Relaxed structures from a DFT study of a stack of MoSe2, WSe2 and MoSe2 (bottom to top) in AbA BcB CaC stacking; sites lettered from the bottom, anions in capitals, strained to a common lattice

They can include metastable forms, forms that only their symmetry keeps from distorting, and reference structures, such as a clean host or a free molecule. Many lattices were held, and may come from another functional.

A free-standing sheet (2 Mo, 6 Se and 1 W atoms), relaxed in r2SCAN+rVV10:
9
Lattice="2.8601 -1.6513 0 2.8601 1.6513 0 0 0 31" pbc="T T F"
Se 0 0 7.243
Mo 1.907 0 8.903
Se 0 0 10.565
Se 1.907 0 13.834
W 3.813 0 15.501
Se 1.907 0 17.17
Se 3.813 0 20.434
Mo 0 0 22.095
Se 3.813 0 23.756

A free-standing sheet (2 Mo, 6 Se and 1 W atoms), relaxed in rev-vdW-DF2:
9
Lattice="2.8541 -1.6478 0 2.8541 1.6478 0 0 0 31" pbc="T T F"
Se 0 0 7.282
Mo 1.903 0 8.959
Se 0 0 10.639
Se 1.903 0 13.813
W 3.805 0 15.501
Se 1.903 0 17.192
Se 3.805 0 20.359
Mo 0 0 22.038
Se 3.805 0 23.716

A free-standing sheet (1 Mo and 2 Se atoms), relaxed in optB86b-vdW:
3
Lattice="2.8302 -1.6456 0 2.8302 1.6456 0 0 0 18" pbc="T T F"
Se 5.66 0 7.317
Mo 1.889 0 9
Se 5.66 0 10.683

A free-standing sheet (2 Se and 1 W atoms), relaxed in optB86b-vdW:
3
Lattice="2.875 -1.6483 0 2.875 1.6483 0 0 0 18" pbc="T T F"
Se 0.001 0 7.318
W 1.915 0 9
Se 0.001 0 10.682

A free-standing sheet (2 Se and 1 W atoms), relaxed in optB86b-vdW:
3
Lattice="2.8518 -1.6465 0 2.8518 1.6465 0 0 0 18" pbc="T T F"
Se 0 0 7.312
W 1.901 0 9
Se 0 0 10.688

A free-standing sheet (2 Mo, 6 Se and 1 W atoms), relaxed in optB86b-vdW:
9
Lattice="2.8518 -1.6465 0 2.8518 1.6465 0 0 0 31" pbc="T T F"
Se 0 0 7.269
Mo 1.901 0 8.946
Se 0 0 10.627
Se 1.901 0 13.812
W 3.802 0 15.501
Se 1.901 0 17.193
Se 3.802 0 20.371
Mo 0 0 22.051
Se 3.802 0 23.729

A free-standing sheet (2 Mo, 6 Se and 1 W atoms), relaxed in LDA:
9
Lattice="2.812 -1.6235 0 2.812 1.6235 0 0 0 31" pbc="T T F"
Se 0 0 7.438
Mo 1.875 0 9.098
Se 0 0 10.762
Se 1.875 0 13.829
W 3.749 0 15.502
Se 1.875 0 17.179
Se 3.749 0 20.235
Mo 0 0 21.898
Se 3.749 0 23.559
